Relaxed surfaces of WCoP (Pnma)

Miller indices refer to the conventional cell with roughly a = 5.8 Å, b = 3.6 Å, c = 6.7 Å. A slab's termination, or an adsorbate's site, needn't be the most stable one. Unless it was free, the lattice is the bulk crystal's, which may come from another functional.

A (210) slab with C added as an adsorbate (1 C, 16 Co, 16 P and 16 W atoms), relaxed in RPBE with the first 24 atoms held:
49
Lattice="6.7753 0 0 0 9.5328 0 0 0 22.959" pbc="T T F"
P 0.845 0.301 6.088
P 2.543 5.068 6.088
W 2.071 2.477 6.58
W 1.317 7.244 6.58
Co 0.392 4.532 6.748
Co 2.995 9.299 6.748
Co 6.303 2.109 6.907
Co 3.86 6.875 6.907
P 4.223 1.58 7.233
P 5.94 6.347 7.233
W 4.546 4.121 7.278
W 5.617 8.888 7.278
P 0.774 3.255 8.47
P 2.613 8.021 8.47
W 1.178 0.67 8.605
W 2.209 5.437 8.605
Co 2.937 2.742 9.033
Co 0.451 7.509 9.033
Co 3.863 0.298 9.169
Co 6.3 5.064 9.169
W 5.62 2.332 9.49
W 4.543 7.098 9.49
P 4.203 4.566 9.713
P 5.96 9.332 9.713
P 2.575 1.425 10.737
P 0.815 6.192 10.739
W 1.144 3.66 10.963
W 2.256 8.414 10.998
Co 0.481 0.939 11.259
Co 2.895 5.697 11.303
Co 3.835 3.254 11.429
Co 6.374 8.003 11.419
W 4.573 0.54 11.843
W 5.598 5.348 11.877
P 5.991 2.748 11.982
P 4.183 7.481 12.019
W 2.232 1.856 13.182
P 2.569 4.371 13.179
P 0.828 9.232 13.151
W 1.077 6.592 13.323
Co 0.485 3.858 13.55
Co 6.362 1.474 13.704
Co 2.889 8.648 13.682
W 5.524 8.286 13.834
W 4.703 3.497 13.899
Co 3.682 6.222 13.852
P 4.239 0.931 14.364
P 5.864 5.618 14.435
C 2.403 7.195 14.693

A (210) slab with C added as an adsorbate (1 C, 16 Co, 16 P and 16 W atoms), relaxed in RPBE with the first 24 atoms held:
49
Lattice="6.7753 0 0 0 9.5328 0 0 0 22.959" pbc="T T F"
P 0.845 0.301 6.088
P 2.543 5.068 6.088
W 2.071 2.477 6.58
W 1.317 7.244 6.58
Co 0.392 4.532 6.748
Co 2.995 9.299 6.748
Co 6.303 2.109 6.907
Co 3.86 6.875 6.907
P 4.223 1.58 7.233
P 5.94 6.347 7.233
W 4.546 4.121 7.278
W 5.617 8.888 7.278
P 0.774 3.255 8.47
P 2.613 8.021 8.47
W 1.178 0.67 8.605
W 2.209 5.437 8.605
Co 2.937 2.742 9.033
Co 0.451 7.509 9.033
Co 3.863 0.298 9.169
Co 6.3 5.064 9.169
W 5.62 2.332 9.49
W 4.543 7.098 9.49
P 4.203 4.566 9.713
P 5.96 9.332 9.713
P 2.559 1.424 10.721
P 0.819 6.197 10.742
W 1.156 3.661 10.95
W 2.223 8.396 10.945
Co 0.467 0.934 11.25
Co 2.927 5.683 11.285
Co 3.829 3.252 11.439
Co 6.274 8.029 11.481
W 5.618 5.314 11.84
W 4.541 0.571 11.919
P 6.001 2.743 12.006
P 4.171 7.485 12.004
P 0.763 9.061 13.133
W 2.267 1.779 13.159
P 2.61 4.361 13.206
W 1.111 6.559 13.177
Co 0.54 3.869 13.535
Co 2.824 8.538 13.524
Co 6.577 1.425 13.656
Co 3.834 6.209 13.709
W 4.729 3.399 13.939
C 3.797 0.684 14.016
W 5.262 8.629 14.006
P 5.912 5.592 14.365
P 5.096 1.282 15.332

A (210) slab with O added as an adsorbate (16 Co, 1 O, 16 P and 16 W atoms), relaxed in RPBE with the first 24 atoms held:
49
Lattice="6.7753 0 0 0 9.5328 0 0 0 22.959" pbc="T T F"
P 0.845 0.301 6.088
P 2.543 5.068 6.088
W 2.071 2.477 6.58
W 1.317 7.244 6.58
Co 0.392 4.532 6.748
Co 2.995 9.299 6.748
Co 6.303 2.109 6.907
Co 3.86 6.875 6.907
P 4.223 1.58 7.233
P 5.94 6.347 7.233
W 4.546 4.121 7.278
W 5.617 8.888 7.278
P 0.774 3.255 8.47
P 2.613 8.021 8.47
W 1.178 0.67 8.605
W 2.209 5.437 8.605
Co 2.937 2.742 9.033
Co 0.451 7.509 9.033
Co 3.863 0.298 9.169
Co 6.3 5.064 9.169
W 5.62 2.332 9.49
W 4.543 7.098 9.49
P 4.203 4.566 9.713
P 5.96 9.332 9.713
P 2.558 1.416 10.737
P 0.817 6.202 10.756
W 1.16 3.651 10.969
W 2.241 8.406 10.968
Co 0.456 0.904 11.298
Co 2.931 5.707 11.292
Co 3.832 3.26 11.425
Co 6.313 8.027 11.458
W 4.533 0.578 11.81
W 5.602 5.319 11.842
P 5.994 2.726 11.986
P 4.212 7.563 12.026
W 2.202 1.858 13.163
P 2.576 4.409 13.203
W 1.207 6.616 13.177
P 0.804 9.106 13.253
Co 0.496 3.838 13.538
Co 2.983 8.655 13.584
Co 6.337 1.409 13.696
Co 3.824 6.264 13.704
W 4.708 3.544 13.879
P 4.18 0.99 14.327
P 5.976 5.653 14.32
W 5.515 8.239 14.417
O 5.736 8.319 16.117

A (210) slab with O added as an adsorbate (16 Co, 1 O, 16 P and 16 W atoms), relaxed in RPBE with the first 24 atoms held:
49
Lattice="6.7753 0 0 0 9.5328 0 0 0 22.959" pbc="T T F"
P 0.845 0.301 6.088
P 2.543 5.068 6.088
W 2.071 2.477 6.58
W 1.317 7.244 6.58
Co 0.392 4.532 6.748
Co 2.995 9.299 6.748
Co 6.303 2.109 6.907
Co 3.86 6.875 6.907
P 4.223 1.58 7.233
P 5.94 6.347 7.233
W 4.546 4.121 7.278
W 5.617 8.888 7.278
P 0.774 3.255 8.47
P 2.613 8.021 8.47
W 1.178 0.67 8.605
W 2.209 5.437 8.605
Co 2.937 2.742 9.033
Co 0.451 7.509 9.033
Co 3.863 0.298 9.169
Co 6.3 5.064 9.169
W 5.62 2.332 9.49
W 4.543 7.098 9.49
P 4.203 4.566 9.713
P 5.96 9.332 9.713
P 2.566 1.42 10.733
P 0.804 6.182 10.74
W 1.155 3.644 10.959
W 2.251 8.408 10.994
Co 0.472 0.937 11.258
Co 2.882 5.698 11.305
Co 3.84 3.251 11.423
Co 6.358 8.002 11.417
W 4.548 0.53 11.869
W 5.594 5.339 11.872
P 5.999 2.745 11.984
P 4.19 7.482 12.015
P 0.821 9.246 13.147
W 2.243 1.855 13.178
P 2.58 4.364 13.162
W 1.146 6.643 13.313
Co 0.5 3.894 13.552
Co 2.878 8.663 13.613
Co 6.38 1.493 13.72
Co 3.74 6.23 13.792
W 5.524 8.314 13.848
W 4.724 3.519 13.882
P 4.244 0.939 14.374
P 5.896 5.671 14.401
O 2.315 7.118 14.782

A (210) slab (16 Co, 16 P and 16 W atoms), relaxed in RPBE with the first 24 atoms held:
48
Lattice="6.7753 0 0 0 9.5328 0 0 0 22.959" pbc="T T F"
P 0.845 0.301 6.088
P 2.543 5.068 6.088
W 2.071 2.477 6.58
W 1.317 7.244 6.58
Co 0.392 4.532 6.748
Co 2.995 9.299 6.748
Co 6.303 2.109 6.907
Co 3.86 6.875 6.907
P 4.223 1.58 7.233
P 5.94 6.347 7.233
W 4.546 4.121 7.278
W 5.617 8.888 7.278
P 0.774 3.255 8.47
P 2.613 8.021 8.47
W 1.178 0.67 8.605
W 2.209 5.437 8.605
Co 2.937 2.742 9.033
Co 0.451 7.509 9.033
Co 3.863 0.298 9.169
Co 6.3 5.064 9.169
W 5.62 2.332 9.49
W 4.543 7.098 9.49
P 4.203 4.566 9.713
P 5.96 9.332 9.713
P 2.571 1.422 10.743
P 0.815 6.19 10.744
W 1.155 3.655 10.969
W 2.237 8.421 10.97
Co 0.476 0.922 11.292
Co 2.911 5.691 11.291
Co 3.836 3.244 11.428
Co 6.333 8.014 11.43
W 4.565 0.55 11.853
W 5.597 5.316 11.854
P 6 2.733 11.989
P 4.169 7.5 11.989
W 2.229 1.854 13.179
P 2.555 4.397 13.221
W 1.16 6.623 13.182
P 0.827 9.162 13.224
Co 0.475 3.871 13.551
Co 2.911 8.637 13.551
Co 6.386 1.452 13.707
Co 3.776 6.217 13.709
W 4.705 3.503 13.881
W 5.452 8.268 13.884
P 4.237 0.913 14.372
P 5.929 5.678 14.372

A (112) slab with C added as an adsorbate (1 C, 16 Co, 16 P and 16 W atoms), relaxed in RPBE with the first 24 atoms held:
49
Lattice="6.9323 0 0 -2.8144 9.2758 0 0 0 22.8394" pbc="T T F"
P 3.216 5.982 5.857
P 2.311 2.233 6.178
P -0.221 4.558 6.177
Co 1.111 6.366 6.26
W 4.27 3.956 6.635
Co 1.478 0.08 6.735
Co 4.288 1.237 6.813
W -0.155 2.132 6.939
W 3.064 8.274 6.851
P 0.551 8.326 6.98
W -1.594 6.527 7.071
Co 1.749 4.17 7.336
Co -0.57 4.334 8.464
P 0.381 0.179 8.582
P 4.89 2.5 8.555
W 2.406 1.889 8.705
W 1.361 6.462 8.786
W 3.742 4.626 9.142
Co 3.854 7.344 9.082
Co -0.56 8.416 9.104
W 1.932 9.232 9.065
P 1.307 3.88 9.517
P -1.157 6.233 9.485
Co -0.172 2.002 9.632
Co 4.268 2.333 10.746
P 2.799 0.458 10.844
P 2.465 7.353 10.844
W -0.624 4.381 11.244
Co 1.874 5.188 11.231
Co 4.392 6.277 11.249
W -2.465 8.983 11.194
W -0.021 7.125 11.517
W 1.675 2.432 11.713
P 3.747 4.178 11.726
P 6.111 1.85 11.803
Co 1.859 9.207 11.868
Co 2.304 0.048 13.007
P 0.858 5.192 13.327
W 2.982 7.079 13.275
W 4.106 1.986 13.467
W 5.252 5.484 13.527
Co -0.334 3.146 13.57
W 6.732 0.357 13.677
Co 2.882 4.267 13.7
Co 0.274 7.163 14.068
P 1.69 2.042 14.193
P 1.522 8.951 14.226
C 4.78 3.67 14.323
P -1.812 7.733 14.529

A (112) slab with O added as an adsorbate (16 Co, 1 O, 16 P and 16 W atoms), relaxed in RPBE with the first 24 atoms held:
49
Lattice="6.9323 0 0 -2.8144 9.2758 0 0 0 22.8394" pbc="T T F"
P 3.216 5.982 5.857
P 2.311 2.233 6.178
P -0.221 4.558 6.177
Co 1.111 6.366 6.26
W 4.27 3.956 6.635
Co 1.478 0.08 6.735
Co 4.288 1.237 6.813
W -0.155 2.132 6.939
W 3.064 8.274 6.851
P 0.551 8.326 6.98
W -1.594 6.527 7.071
Co 1.749 4.17 7.336
Co -0.57 4.334 8.464
P 0.381 0.179 8.582
P 4.89 2.5 8.555
W 2.406 1.889 8.705
W 1.361 6.462 8.786
W 3.742 4.626 9.142
Co 3.854 7.344 9.082
Co -0.56 8.416 9.104
W 1.932 9.232 9.065
P 1.307 3.88 9.517
P -1.157 6.233 9.485
Co -0.172 2.002 9.632
Co 4.302 2.34 10.725
P 2.821 0.467 10.823
P 2.474 7.376 10.85
W -0.618 4.397 11.229
Co 1.892 5.196 11.206
W -2.431 8.972 11.209
Co 4.385 6.233 11.291
W -0.047 7.171 11.538
W 1.7 2.452 11.636
P 6.159 1.838 11.806
P 3.736 4.146 11.797
Co 1.887 9.273 11.88
Co 2.383 0.181 12.994
P 0.682 5.32 13.264
W 2.87 7.062 13.254
W 4.259 2.173 13.46
Co -0.158 3.094 13.53
Co 2.461 4.205 13.571
W 5.099 5.243 13.613
W 6.8 0.274 13.685
Co 0.109 7.236 14.025
P 1.781 2.062 14.172
P 1.501 9.025 14.171
P -1.994 7.502 14.617
O 5.151 3.53 14.682

A (112) slab with O added as an adsorbate (16 Co, 1 O, 16 P and 16 W atoms), relaxed in RPBE with the first 24 atoms held:
49
Lattice="6.9323 0 0 -2.8144 9.2758 0 0 0 22.8394" pbc="T T F"
P 3.216 5.982 5.857
P 2.311 2.233 6.178
P -0.221 4.558 6.177
Co 1.111 6.366 6.26
W 4.27 3.956 6.635
Co 1.478 0.08 6.735
Co 4.288 1.237 6.813
W -0.155 2.132 6.939
W 3.064 8.274 6.851
P 0.551 8.326 6.98
W -1.594 6.527 7.071
Co 1.749 4.17 7.336
Co -0.57 4.334 8.464
P 0.381 0.179 8.582
P 4.89 2.5 8.555
W 2.406 1.889 8.705
W 1.361 6.462 8.786
W 3.742 4.626 9.142
Co 3.854 7.344 9.082
Co -0.56 8.416 9.104
W 1.932 9.232 9.065
P 1.307 3.88 9.517
P -1.157 6.233 9.485
Co -0.172 2.002 9.632
Co 4.342 2.301 10.708
P 2.777 0.446 10.853
P 2.454 7.405 10.863
Co 1.858 5.205 11.205
Co 4.357 6.205 11.197
W -2.403 8.915 11.194
W -0.611 4.346 11.309
W 1.729 2.472 11.6
W -0.072 7.12 11.56
P 3.731 4.14 11.712
Co 4.642 0.031 11.879
P 6.264 1.719 11.85
Co 2.376 0.281 13.15
W 2.795 7.058 13.227
W 4.423 2.355 13.383
W 5.17 5.286 13.445
Co -0.038 3.126 13.546
P 0.756 5.33 13.452
Co 2.653 4.305 13.567
P -1.886 7.855 13.619
P 1.914 2.212 14.138
Co 0.159 7.283 14.086
P 1.554 9.012 14.134
W 6.678 0.58 14.436
O -0.11 0.561 16.138
